Relaxed point defects in HfO2 (P21/c)

Each is one defect in a periodic cell, named by the atoms that it adds and removes. Nearby atoms may have rearranged, and its site needn't be the most stable one. Unless it was free, the lattice is the bulk crystal's, which may come from another functional.

One Hf vacancy (Hf23O48, charge -3, atomic moments summing to 0.9 μB), loosely relaxed in r2SCAN:
71
Lattice="5.9795 -5.1809 -5.2321 5.9795 5.1809 -5.2321 3.3849 0 10.4436" pbc="T T T"
O 8.427 0.817 -7.012
Hf 10.264 -0.214 -6.824
Hf 7.273 2.403 -6.325
Hf 7.334 -2.869 -6.224
O 9.046 -1.705 -6.077
O 10.864 1.212 -5.301
O 6.153 3.821 -5.275
O 6.217 -1.25 -5.118
O 11.377 -1.261 -5.112
O 8.054 -3.339 -4.428
O 8.023 1.787 -4.392
Hf 9.713 -2.376 -4.184
Hf 9.819 2.71 -4.227
Hf 6.862 0.206 -3.722
Hf 11.996 0.197 -3.694
O 8.629 -0.796 -3.448
O 5.305 1.272 -2.765
O 10.404 1.339 -2.725
O 5.108 -3.726 -2.583
O 5.865 -1.325 -2.531
O 10.904 -1.307 -2.481
O 5.666 3.71 -2.46
O 2.527 0.833 -1.815
O 7.602 0.849 -1.8
O 12.704 0.856 -1.806
O 7.596 -4.362 -1.567
Hf 4.244 -0.251 -1.565
Hf 9.322 -0.222 -1.529
Hf 14.496 -0.2 -1.516
Hf 6.434 -2.854 -1.137
Hf 6.417 2.374 -1.112
O 8.181 3.408 -0.855
O 3.071 -1.774 -0.84
O 8.181 -1.748 -0.835
O 4.874 1.24 -0.142
O 9.97 1.253 -0.122
O 5.38 -1.27 0.068
O 10.456 -1.248 0.128
O 7.171 1.736 0.815
O 12.262 1.735 0.795
O 7.136 -3.397 0.88
Hf 8.893 -2.382 1.093
Hf 8.902 2.812 1.056
Hf 5.982 0.231 1.509
Hf 11.113 0.214 1.546
O 12.827 -0.843 1.749
O 2.967 -0.802 1.793
O 7.721 -0.84 1.775
O 7.747 4.322 1.781
O 9.586 -3.886 2.432
O 4.454 1.368 2.502
O 9.518 1.351 2.482
O 10.003 -1.356 2.728
O 4.939 -1.33 2.678
O 10.078 3.841 2.657
O 6.752 0.881 3.398
Hf 8.462 -0.239 3.696
Hf 3.268 -0.141 3.733
Hf 5.571 -2.812 4.139
Hf 5.585 2.388 4.137
O 7.234 -1.683 4.393
O 7.229 3.518 4.404
O 8.975 -3.806 4.945
O 9.124 1.217 5.089
O 4.033 1.284 5.115
O 4.476 -1.233 5.317
O 6.36 1.722 6.011
Hf 8.105 -2.48 6.309
Hf 8.099 2.868 6.286
Hf 5.19 0.216 6.726
O 6.896 -0.9 7.009

One interstitial Hf atom (Hf25O48, charge +4), loosely relaxed in r2SCAN:
73
Lattice="5.9795 -5.1809 -5.2321 5.9795 5.1809 -5.2321 3.3849 0 10.4436" pbc="T T T"
O 8.503 0.887 -7.098
Hf 10.16 -0.239 -6.825
Hf 7.303 -2.818 -6.375
Hf 7.312 2.384 -6.4
O 9.081 -1.742 -6.075
O 10.729 1.178 -5.266
O 11.463 -1.222 -5.215
O 6.19 3.835 -5.182
O 6.429 -1.462 -4.81
O 8.163 -3.506 -4.459
O 8.006 1.771 -4.47
Hf 10.081 -2.388 -4.342
Hf 9.672 2.833 -4.076
Hf 6.806 0.387 -3.78
Hf 12.005 0.176 -3.636
O 8.671 -0.896 -3.493
Hf 7.492 -2.372 -2.976
O 5.421 -3.745 -2.774
O 5.303 1.363 -2.788
O 10.411 1.362 -2.714
O 10.936 -1.306 -2.567
O 5.784 3.867 -2.567
O 5.851 -1.304 -2.377
O 7.624 -4.145 -1.905
O 7.677 0.901 -1.915
O 2.507 0.887 -1.838
O 12.737 0.877 -1.812
Hf 4.168 -0.199 -1.552
Hf 14.451 -0.226 -1.575
Hf 9.395 -0.137 -1.532
Hf 6.539 2.393 -1.169
O 8.122 -1.77 -1.021
O 8.193 3.508 -0.861
O 3.061 -1.727 -0.815
Hf 6.175 -2.828 -0.706
O 4.942 1.251 -0.196
O 9.993 1.286 -0.148
O 10.426 -1.243 0.064
O 5.287 -1.266 0.188
O 12.274 1.727 0.749
O 7.186 1.758 0.743
O 7.183 -3.454 0.851
Hf 8.919 2.835 1.043
Hf 8.954 -2.392 1.058
Hf 0.805 0.025 1.448
Hf 6.029 0.237 1.489
Hf 11.105 0.229 1.476
O 7.742 -0.85 1.677
O 12.836 -0.859 1.745
O 2.563 -0.844 1.813
O 7.746 4.327 1.777
O 9.553 1.349 2.436
O 4.434 1.39 2.433
O 9.565 -3.824 2.45
O 4.907 -1.286 2.724
O 10.03 -1.319 2.736
O 10.063 3.863 2.679
O 6.732 0.882 3.341
Hf 8.419 -0.161 3.564
Hf 3.37 -0.168 3.681
Hf 5.578 -2.767 4.096
Hf 5.562 2.389 4.091
O 7.395 -1.719 4.375
O 7.271 3.455 4.366
O 9.12 1.166 5.03
O 9.19 -3.984 5.072
O 3.974 1.285 5.073
O 4.522 -1.231 5.305
O 6.288 1.709 5.964
Hf 7.959 2.791 6.238
Hf 7.934 -2.387 6.258
Hf 5.132 0.21 6.71
O 6.9 -0.848 7.011

One interstitial Hf atom (Hf25O48, charge +3, atomic moments summing to 0.9 μB), loosely relaxed in r2SCAN:
73
Lattice="5.9795 -5.1809 -5.2321 5.9795 5.1809 -5.2321 3.3849 0 10.4436" pbc="T T T"
O 8.504 0.889 -7.099
Hf 10.178 -0.219 -6.817
Hf 7.302 -2.82 -6.367
Hf 7.316 2.382 -6.39
O 9.074 -1.728 -6.077
O 10.724 1.173 -5.275
O 11.456 -1.23 -5.21
O 6.192 3.84 -5.179
O 6.436 -1.464 -4.829
O 8.172 -3.552 -4.476
O 8.01 1.768 -4.469
Hf 10.038 -2.374 -4.337
Hf 9.706 2.814 -4.101
Hf 6.82 0.367 -3.764
Hf 12 0.19 -3.656
O 8.667 -0.875 -3.476
Hf 7.459 -2.407 -2.937
O 5.424 -3.734 -2.767
O 5.305 1.385 -2.785
O 10.415 1.36 -2.711
O 10.935 -1.307 -2.563
O 5.787 3.875 -2.562
O 5.818 -1.241 -2.421
O 7.637 -4.222 -1.891
O 2.507 0.897 -1.852
O 7.669 0.901 -1.897
O 12.732 0.868 -1.807
Hf 4.175 -0.196 -1.555
Hf 14.448 -0.226 -1.573
Hf 9.387 -0.147 -1.537
Hf 6.526 2.4 -1.164
O 8.132 -1.766 -0.994
O 8.198 3.493 -0.854
Hf 6.21 -2.81 -0.77
O 3.051 -1.72 -0.824
O 4.934 1.27 -0.197
O 9.997 1.281 -0.145
O 10.434 -1.246 0.067
O 5.278 -1.237 0.167
O 7.186 1.755 0.748
O 12.281 1.73 0.754
O 7.178 -3.449 0.866
Hf 8.916 2.832 1.044
Hf 8.934 -2.394 1.057
Hf 0.843 0.043 1.451
Hf 6.02 0.24 1.481
Hf 11.107 0.228 1.479
O 12.839 -0.853 1.743
O 7.742 -0.84 1.68
O 2.578 -0.886 1.813
O 7.743 4.327 1.775
O 9.552 1.349 2.441
O 4.426 1.389 2.432
O 9.559 -3.825 2.452
O 4.925 -1.295 2.718
O 10.029 -1.319 2.735
O 10.059 3.862 2.68
O 6.73 0.882 3.345
Hf 8.422 -0.163 3.567
Hf 3.373 -0.186 3.675
Hf 5.582 -2.775 4.098
Hf 5.559 2.39 4.092
O 7.393 -1.718 4.376
O 7.274 3.45 4.363
O 9.121 1.164 5.037
O 9.176 -3.982 5.073
O 3.978 1.279 5.073
O 4.522 -1.239 5.306
O 6.292 1.714 5.965
Hf 7.967 2.801 6.245
Hf 7.948 -2.373 6.263
Hf 5.128 0.216 6.708
O 6.878 -0.849 7.006

O in place of one Hf atom (Hf23O49, charge -2), loosely relaxed in r2SCAN:
72
Lattice="5.9795 -5.1809 -5.2321 5.9795 5.1809 -5.2321 3.3849 0 10.4436" pbc="T T T"
O 8.406 0.795 -6.985
Hf 10.226 -0.221 -6.8
Hf 7.271 -2.854 -6.33
Hf 7.27 2.398 -6.304
O 8.99 -1.745 -5.964
O 10.828 1.242 -5.265
O 6.115 3.77 -5.269
O 6.248 -1.306 -5.103
O 11.366 -1.248 -5.086
O 8.114 -3.537 -4.386
O 8.022 1.802 -4.348
Hf 9.809 2.761 -4.194
Hf 4.714 -2.496 -4.117
Hf 9.851 -2.337 -4.145
Hf 6.869 0.182 -3.715
Hf 12.005 0.231 -3.668
O 8.61 -0.888 -3.423
O 5.314 1.252 -2.755
O 10.4 1.332 -2.711
O 5.089 -3.757 -2.562
O 5.857 -1.344 -2.522
O 10.914 -1.313 -2.489
O 5.632 3.693 -2.423
O 7.611 0.832 -1.802
O 2.528 0.851 -1.809
O 12.714 0.863 -1.793
O 7.624 -4.325 -1.567
Hf 4.244 -0.251 -1.554
Hf 9.326 -0.229 -1.515
Hf 14.487 -0.223 -1.499
Hf 6.423 -2.862 -1.12
Hf 6.436 2.356 -1.12
O 8.191 3.409 -0.887
O 3.067 -1.771 -0.822
O 8.167 -1.735 -0.809
O 4.876 1.252 -0.122
O 9.966 1.255 -0.113
O 5.379 -1.255 0.085
O 10.455 -1.25 0.13
O 7.166 1.741 0.819
O 12.267 1.716 0.804
O 7.13 -3.389 0.891
O 1.804 0.189 0.982
Hf 8.882 -2.379 1.084
Hf 8.901 2.809 1.063
Hf 5.991 0.215 1.523
Hf 11.11 0.219 1.548
O 2.887 -0.515 1.628
O 12.789 -0.886 1.805
O 7.72 -0.844 1.793
O 7.749 4.327 1.79
O 9.594 -3.874 2.445
O 9.516 1.347 2.49
O 4.47 1.386 2.519
O 10 -1.368 2.731
O 4.852 -1.345 2.685
O 10.076 3.842 2.671
O 6.743 0.863 3.421
Hf 8.451 -0.243 3.715
Hf 3.296 -0.131 3.735
Hf 5.561 -2.804 4.142
Hf 5.592 2.384 4.163
O 7.247 -1.699 4.413
O 7.204 3.526 4.431
O 9.031 -3.827 4.961
O 9.13 1.178 5.112
O 4.024 1.268 5.124
O 4.486 -1.244 5.323
O 6.356 1.705 6.021
Hf 8.083 2.847 6.317
Hf 5.193 0.194 6.737
O 6.897 -0.913 7.023

O in place of one Hf atom (Hf23O49, charge -4), loosely relaxed in r2SCAN:
72
Lattice="5.9795 -5.1809 -5.2321 5.9795 5.1809 -5.2321 3.3849 0 10.4436" pbc="T T T"
O 8.367 0.748 -6.987
Hf 10.232 -0.228 -6.767
Hf 7.289 -2.845 -6.378
Hf 7.284 2.385 -6.299
O 9.046 -1.79 -6.049
O 10.868 1.184 -5.264
O 6.138 3.798 -5.281
O 6.286 -1.258 -5.161
O 11.361 -1.294 -5.088
O 7.988 -3.306 -4.409
O 8.024 1.731 -4.4
Hf 4.857 -2.538 -4.123
Hf 9.804 -2.35 -4.139
Hf 9.777 2.813 -4.136
Hf 6.858 0.187 -3.723
Hf 12.015 0.249 -3.726
O 6.872 -3.345 -3.458
O 8.634 -0.835 -3.452
O 5.312 1.292 -2.766
O 10.397 1.323 -2.701
O 4.898 -3.69 -2.462
O 5.821 -1.259 -2.503
O 10.91 -1.344 -2.516
O 5.639 3.715 -2.424
O 2.513 0.834 -1.83
O 7.598 0.804 -1.788
O 12.714 0.817 -1.82
Hf 4.228 -0.281 -1.566
Hf 9.341 -0.224 -1.538
O 7.53 -4.548 -1.231
Hf 6.45 -2.912 -1.196
Hf 6.409 2.342 -1.118
O 8.21 -1.808 -0.891
O 8.205 3.28 -0.862
O 3.052 -1.773 -0.829
O 4.845 1.224 -0.13
O 9.993 1.237 -0.112
O 5.368 -1.28 0.065
O 10.475 -1.248 0.095
O 7.14 1.73 0.832
O 12.326 1.695 0.787
O 7.107 -3.305 0.953
Hf 8.896 -2.409 1.036
Hf 8.898 2.78 1.048
Hf 5.989 0.163 1.512
Hf 11.141 0.225 1.52
O 7.787 -0.802 1.73
O 7.759 4.324 1.746
O 2.788 -0.89 1.83
O 12.812 -0.875 1.772
O 9.603 -3.898 2.378
O 4.427 1.336 2.481
O 9.526 1.339 2.479
O 10.087 3.825 2.645
O 5.093 -1.377 2.706
O 10.011 -1.389 2.685
O 6.751 0.853 3.405
Hf 3.22 -0.256 3.642
Hf 8.472 -0.243 3.685
Hf 8.517 4.936 3.684
Hf 5.622 -2.816 4.132
Hf 5.581 2.354 4.134
O 7.314 -1.72 4.396
O 7.219 3.499 4.395
O 9.014 -3.824 4.837
O 9.102 1.198 5.095
O 4.06 1.251 5.082
O 4.482 -1.276 5.294
O 6.365 1.712 6.012
Hf 8.098 2.864 6.298
Hf 5.206 0.169 6.685
O 6.911 -0.924 6.986

O in place of one Hf atom (Hf23O49, charge -6), loosely relaxed in r2SCAN:
72
Lattice="5.9795 -5.1809 -5.2321 5.9795 5.1809 -5.2321 3.3849 0 10.4436" pbc="T T T"
O 8.395 0.834 -7.075
Hf 10.214 -0.168 -6.78
Hf 7.242 2.375 -6.32
Hf 7.303 -2.842 -6.238
O 8.987 -1.637 -6.085
O 10.828 1.279 -5.285
O 6.128 3.792 -5.211
O 6.203 -1.238 -5.131
O 11.338 -1.174 -5.089
O 8.04 1.582 -4.569
O 8.041 -3.265 -4.469
Hf 9.731 -2.353 -4.228
Hf 9.646 2.866 -4.132
Hf 6.839 0.195 -3.743
Hf 11.948 0.25 -3.665
O 8.623 -0.827 -3.427
O 5.311 1.265 -2.831
O 8.25 3.304 -2.766
O 10.407 1.356 -2.711
O 5.039 -3.715 -2.584
O 5.838 -1.328 -2.541
O 10.913 -1.253 -2.447
O 5.555 3.731 -2.409
O 7.579 -4.212 -1.866
O 7.605 0.834 -1.82
O 2.51 0.866 -1.8
O 12.724 0.937 -1.797
Hf 4.225 -0.2 -1.462
Hf 9.317 -0.225 -1.532
Hf 14.449 -0.2 -1.441
Hf 6.383 -2.841 -1.15
Hf 6.666 2.527 -1.196
O 3.032 -1.788 -0.864
O 8.179 -1.748 -0.834
O 8.109 3.789 -0.497
O 4.971 1.387 -0.253
O 9.943 1.245 -0.122
O 5.494 -1.274 0.001
O 10.436 -1.272 0.133
O 7.189 -3.5 0.786
O 7.206 1.728 0.758
O 12.287 1.697 0.803
Hf 8.872 -2.406 1.062
Hf 8.861 2.892 1.141
O 3.626 -0.269 1.187
Hf 5.833 0.214 1.454
Hf 11.091 0.225 1.521
O 7.676 -0.889 1.767
O 12.769 -0.863 1.768
O 7.651 4.283 1.98
O 9.562 -3.884 2.435
O 9.511 1.356 2.486
O 4.474 1.509 2.52
O 9.973 -1.349 2.714
O 10.025 3.887 2.738
O 5.051 -1.328 2.795
Hf 3.112 -0.182 3.252
O 6.747 0.921 3.352
Hf 8.403 -0.236 3.655
Hf 5.543 2.363 4.148
Hf 5.529 -2.769 4.165
O 7.236 -1.653 4.458
O 7.175 3.541 4.485
O 8.974 -3.786 4.973
O 4.026 1.196 5.072
O 9.055 1.215 5.056
O 4.576 -1.376 5.481
O 6.331 1.695 6.018
Hf 8.074 -2.436 6.328
Hf 8.057 2.855 6.328
Hf 5.148 0.187 6.716
O 6.884 -0.881 7.066

O in place of one Hf atom (Hf23O49, charge -1, atomic moments summing to 0.9 μB), loosely relaxed in r2SCAN:
72
Lattice="5.9795 -5.1809 -5.2321 5.9795 5.1809 -5.2321 3.3849 0 10.4436" pbc="T T T"
O 8.408 0.788 -6.985
Hf 10.22 -0.227 -6.818
Hf 7.27 2.392 -6.305
O 8.983 -1.794 -5.928
O 10.835 1.238 -5.271
O 6.139 3.784 -5.257
O 6.251 -1.313 -5.113
O 11.379 -1.242 -5.09
O 8.071 -3.622 -4.342
O 8.029 1.79 -4.346
Hf 9.828 2.703 -4.22
Hf 4.71 -2.495 -4.12
Hf 9.925 -2.304 -4.135
Hf 6.871 0.172 -3.716
Hf 12.035 0.237 -3.661
O 8.602 -0.944 -3.413
O 5.323 1.243 -2.751
O 10.417 1.317 -2.719
O 5.105 -3.777 -2.575
O 5.854 -1.35 -2.525
O 10.934 -1.308 -2.493
O 5.646 3.698 -2.432
O 2.505 0.847 -1.769
O 7.623 0.834 -1.817
O 12.734 0.881 -1.801
O 7.657 -4.289 -1.631
Hf 4.243 -0.249 -1.557
Hf 9.331 -0.233 -1.516
Hf 14.497 -0.228 -1.498
Hf 6.432 -2.862 -1.133
Hf 6.452 2.348 -1.13
O 8.186 3.435 -0.891
O 3.057 -1.762 -0.805
O 8.158 -1.715 -0.797
O 4.862 1.261 -0.114
O 9.969 1.259 -0.122
O 5.361 -1.254 0.087
O 10.456 -1.248 0.125
O 7.168 1.733 0.805
O 12.273 1.712 0.793
O 7.142 -3.403 0.86
Hf 8.873 -2.363 1.071
O 1.754 0.239 1.059
Hf 8.906 2.805 1.064
Hf 5.989 0.219 1.521
Hf 11.113 0.226 1.542
O 2.787 -0.478 1.604
O 7.698 -0.855 1.806
O 12.784 -0.903 1.819
O 7.756 4.317 1.798
O 9.591 -3.863 2.436
O 9.518 1.343 2.487
O 4.46 1.39 2.519
O 9.985 -1.353 2.717
O 4.776 -1.336 2.661
O 10.078 3.838 2.674
O 6.735 0.869 3.415
Hf 8.437 -0.23 3.719
Hf 3.322 -0.116 3.774
Hf 5.558 -2.801 4.138
Hf 10.614 -2.81 4.052
Hf 5.603 2.389 4.176
O 7.237 -1.688 4.419
O 7.22 3.527 4.442
O 9.061 -3.823 4.961
O 9.134 1.181 5.115
O 4.031 1.27 5.132
O 4.489 -1.241 5.33
O 6.358 1.702 6.032
Hf 8.094 2.845 6.317
Hf 5.197 0.192 6.754
O 6.896 -0.915 7.038

O in place of one Hf atom (Hf23O49, charge -3, atomic moments summing to 0.9 μB), loosely relaxed in r2SCAN:
72
Lattice="5.9795 -5.1809 -5.2321 5.9795 5.1809 -5.2321 3.3849 0 10.4436" pbc="T T T"
O 8.386 0.761 -6.995
Hf 10.22 -0.235 -6.784
Hf 7.279 2.385 -6.302
O 9.016 -1.8 -5.989
O 10.864 1.181 -5.273
O 6.136 3.794 -5.266
O 6.274 -1.268 -5.166
O 11.379 -1.286 -5.087
O 8.011 -3.462 -4.383
O 8.02 1.727 -4.398
Hf 4.784 -2.509 -4.136
Hf 9.897 -2.324 -4.139
Hf 9.764 2.813 -4.139
Hf 6.868 0.182 -3.734
Hf 12.013 0.249 -3.697
O 7.054 -3.092 -3.502
O 8.636 -0.88 -3.451
O 5.318 1.256 -2.768
O 10.396 1.322 -2.702
O 4.999 -3.758 -2.53
O 5.814 -1.318 -2.519
O 10.927 -1.333 -2.509
O 5.626 3.688 -2.42
O 2.501 0.83 -1.808
O 7.603 0.797 -1.807
O 12.724 0.848 -1.816
Hf 4.22 -0.278 -1.566
Hf 9.339 -0.232 -1.535
O 7.534 -4.482 -1.395
Hf 6.424 -2.899 -1.136
Hf 6.421 2.321 -1.125
O 8.187 -1.785 -0.865
O 8.186 3.311 -0.863
O 3.061 -1.79 -0.84
O 4.837 1.23 -0.129
O 9.983 1.234 -0.114
O 5.363 -1.275 0.071
O 10.468 -1.254 0.095
O 7.142 1.719 0.818
O 12.316 1.695 0.792
O 7.123 -3.347 0.909
Hf 8.897 -2.396 1.033
Hf 8.888 2.783 1.051
Hf 5.986 0.165 1.52
Hf 11.13 0.223 1.524
O 7.768 -0.823 1.748
O 2.797 -0.865 1.799
O 12.794 -0.897 1.79
O 7.748 4.317 1.767
O 9.595 -3.886 2.394
O 9.526 1.337 2.479
O 4.437 1.352 2.482
O 5.078 -1.374 2.713
O 10.011 -1.38 2.682
O 10.073 3.831 2.659
O 6.755 0.859 3.406
Hf 3.221 -0.246 3.624
Hf 8.464 -0.237 3.687
Hf 8.51 4.934 3.705
Hf 10.645 -2.84 4.022
Hf 5.598 -2.807 4.137
Hf 5.582 2.346 4.149
O 7.298 -1.712 4.413
O 7.216 3.505 4.415
O 9.046 -3.825 4.889
O 4.043 1.248 5.085
O 9.104 1.196 5.098
O 4.474 -1.28 5.307
O 6.352 1.699 6.018
Hf 8.092 2.849 6.303
Hf 5.183 0.166 6.689
O 6.893 -0.923 6.995

O in place of one Hf atom (Hf23O49, charge -5, atomic moments summing to 0.9 μB), loosely relaxed in r2SCAN:
72
Lattice="5.9795 -5.1809 -5.2321 5.9795 5.1809 -5.2321 3.3849 0 10.4436" pbc="T T T"
O 8.399 0.817 -7.062
Hf 10.221 -0.172 -6.794
Hf 7.262 2.385 -6.329
Hf 7.311 -2.842 -6.239
O 9.012 -1.672 -6.088
O 10.86 1.251 -5.298
O 6.145 3.804 -5.249
O 6.209 -1.222 -5.133
O 11.321 -1.218 -5.077
O 8.063 1.62 -4.557
O 7.998 -3.236 -4.438
Hf 9.697 -2.358 -4.189
Hf 9.734 2.831 -4.173
Hf 6.851 0.222 -3.739
Hf 11.965 0.23 -3.674
O 8.614 -0.799 -3.421
O 5.307 1.285 -2.788
O 8.348 3.362 -2.782
O 10.412 1.345 -2.723
O 5.066 -3.714 -2.589
O 5.842 -1.315 -2.54
O 10.889 -1.281 -2.457
O 5.579 3.733 -2.415
O 7.622 -4.237 -1.765
O 2.502 0.851 -1.81
O 7.609 0.894 -1.816
O 12.708 0.899 -1.79
Hf 4.217 -0.227 -1.531
Hf 9.316 -0.2 -1.528
Hf 14.469 -0.198 -1.471
Hf 6.41 -2.846 -1.152
Hf 6.489 2.453 -1.115
O 3.067 -1.804 -0.902
O 8.16 -1.711 -0.825
O 8.026 3.667 -0.546
O 4.897 1.306 -0.18
O 9.94 1.278 -0.125
O 5.421 -1.253 0.032
O 10.442 -1.239 0.123
O 7.173 -3.457 0.825
O 7.181 1.707 0.807
O 12.258 1.749 0.81
Hf 8.888 -2.394 1.066
Hf 8.873 2.869 1.107
O 3.303 -0.346 1.299
Hf 5.924 0.209 1.492
Hf 11.099 0.234 1.52
O 12.795 -0.831 1.745
O 7.713 -0.854 1.77
O 7.676 4.29 1.933
O 9.561 -3.886 2.431
O 4.485 1.437 2.506
O 9.511 1.356 2.491
O 9.992 -1.354 2.712
O 5.082 -1.346 2.72
O 10.059 3.87 2.674
Hf 3.174 -0.209 3.413
O 6.753 0.902 3.396
Hf 8.438 -0.23 3.677
Hf 5.552 -2.768 4.139
Hf 5.557 2.378 4.143
O 7.252 -1.67 4.426
O 7.194 3.536 4.457
O 8.966 -3.788 4.959
O 9.073 1.23 5.082
O 4.022 1.261 5.09
O 4.491 -1.28 5.337
O 6.333 1.729 6.029
Hf 8.09 -2.447 6.314
Hf 8.071 2.875 6.31
Hf 5.147 0.21 6.697
O 6.885 -0.865 7.009

Hf in place of one O atom (Hf25O47, charge +2), loosely relaxed in r2SCAN:
72
Lattice="5.9795 -5.1809 -5.2321 5.9795 5.1809 -5.2321 3.3849 0 10.4436" pbc="T T T"
O 8.462 0.862 -7.044
Hf 10.133 -0.208 -6.764
Hf 7.279 -2.792 -6.321
Hf 7.286 2.376 -6.327
O 9.035 -1.734 -6.042
Hf 13.107 -0.09 -5.633
O 10.925 1.177 -5.356
O 6.232 -1.252 -5.141
O 11.375 -1.322 -5.071
O 6.185 3.915 -5.072
O 8.031 -3.433 -4.393
O 8.035 1.746 -4.445
Hf 9.738 -2.373 -4.158
Hf 9.752 2.811 -4.182
Hf 6.871 0.226 -3.743
O 8.601 -0.828 -3.456
Hf 11.785 0.223 -3.461
O 5.3 1.474 -2.763
O 5.357 -3.753 -2.749
O 10.288 1.388 -2.656
O 5.736 -1.215 -2.573
O 10.835 -1.355 -2.47
O 6.033 4.101 -2.204
O 7.551 0.796 -1.801
O 2.46 0.884 -1.83
O 12.697 0.839 -1.738
Hf 4.149 -0.189 -1.563
Hf 9.278 -0.217 -1.497
Hf 14.459 -0.182 -1.543
Hf 6.365 -2.615 -1.149
Hf 6.414 2.281 -1.102
O 8.167 -1.775 -0.87
O 3.044 -1.737 -0.852
O 8.273 3.374 -0.866
O 4.863 1.226 -0.143
O 9.979 1.221 -0.076
O 5.333 -1.256 0.075
O 10.47 -1.291 0.105
O 7.167 -3.492 0.77
O 7.196 1.725 0.787
O 12.295 1.727 0.823
Hf 8.899 -2.396 1.059
Hf 8.931 2.756 1.085
Hf 0.902 0.238 1.533
Hf 6.053 0.198 1.476
Hf 11.127 0.193 1.504
O 7.727 4.401 1.629
O 7.765 -0.865 1.739
O 2.671 -0.819 1.748
O 12.942 -0.866 1.783
O 9.514 -3.85 2.475
O 4.471 1.325 2.451
O 9.563 1.32 2.487
O 5.042 -1.403 2.629
O 10.058 -1.345 2.702
O 9.996 3.849 2.709
O 6.728 0.823 3.394
Hf 3.587 -0.25 3.537
Hf 8.469 -0.233 3.665
Hf 5.553 2.35 4.102
Hf 5.571 -2.796 4.19
O 7.291 3.419 4.296
O 7.308 -1.745 4.383
O 9.117 -3.929 5.079
O 3.922 1.191 5.065
O 9.099 1.243 5.071
O 4.534 -1.286 5.315
O 6.255 1.723 5.975
Hf 7.971 2.76 6.188
Hf 8.029 -2.348 6.284
Hf 5.102 0.2 6.729
O 6.828 -0.837 6.989

Hf in place of one O atom (Hf25O47, charge +4), loosely relaxed in r2SCAN:
72
Lattice="5.9795 -5.1809 -5.2321 5.9795 5.1809 -5.2321 3.3849 0 10.4436" pbc="T T T"
O 8.476 0.877 -7.057
Hf 10.1 -0.229 -6.756
Hf 7.262 -2.79 -6.322
Hf 7.289 2.374 -6.339
O 9.028 -1.749 -6.027
Hf 13.061 -0.098 -5.615
O 10.968 1.16 -5.35
O 6.234 -1.262 -5.13
O 6.198 3.91 -5.082
O 11.385 -1.297 -5.042
O 8.045 1.743 -4.454
O 8.022 -3.459 -4.378
Hf 9.698 -2.402 -4.15
Hf 9.726 2.822 -4.179
Hf 6.872 0.23 -3.762
O 8.614 -0.817 -3.452
Hf 11.706 0.169 -3.352
O 5.288 1.475 -2.773
O 5.478 -3.742 -2.689
O 5.732 -1.185 -2.558
O 10.294 1.38 -2.647
O 10.812 -1.358 -2.437
O 6.014 4.109 -2.185
O 7.552 0.829 -1.821
O 2.437 0.887 -1.835
O 12.728 0.877 -1.809
Hf 4.118 -0.162 -1.571
Hf 9.236 -0.208 -1.469
Hf 14.481 -0.184 -1.548
Hf 6.317 -2.53 -1.142
Hf 6.378 2.258 -1.128
O 8.137 -1.768 -0.872
O 3.051 -1.731 -0.837
O 8.21 3.474 -0.833
O 4.853 1.248 -0.144
O 9.984 1.236 -0.083
O 10.455 -1.291 0.111
O 5.337 -1.242 0.065
O 7.236 -3.568 0.608
O 7.218 1.71 0.748
O 12.328 1.698 0.805
Hf 8.934 -2.395 1.058
Hf 8.945 2.743 1.09
Hf 0.898 0.191 1.504
Hf 6.082 0.215 1.474
Hf 11.132 0.189 1.501
O 7.694 4.393 1.597
O 7.751 -0.907 1.743
O 12.952 -0.866 1.792
O 2.664 -0.834 1.787
O 9.502 -3.853 2.465
O 4.471 1.318 2.455
O 9.568 1.314 2.481
O 5.035 -1.402 2.633
O 10.064 -1.347 2.703
O 9.981 3.848 2.694
O 6.739 0.83 3.379
Hf 3.641 -0.241 3.553
Hf 8.478 -0.236 3.666
Hf 5.571 2.342 4.116
Hf 5.597 -2.786 4.205
O 7.281 3.45 4.294
O 7.315 -1.736 4.407
O 9.113 -3.945 5.091
O 3.964 1.191 5.059
O 9.111 1.244 5.062
O 4.526 -1.292 5.295
O 6.269 1.717 5.974
Hf 7.967 2.755 6.177
Hf 8.039 -2.349 6.291
Hf 5.108 0.198 6.723
O 6.817 -0.857 6.998
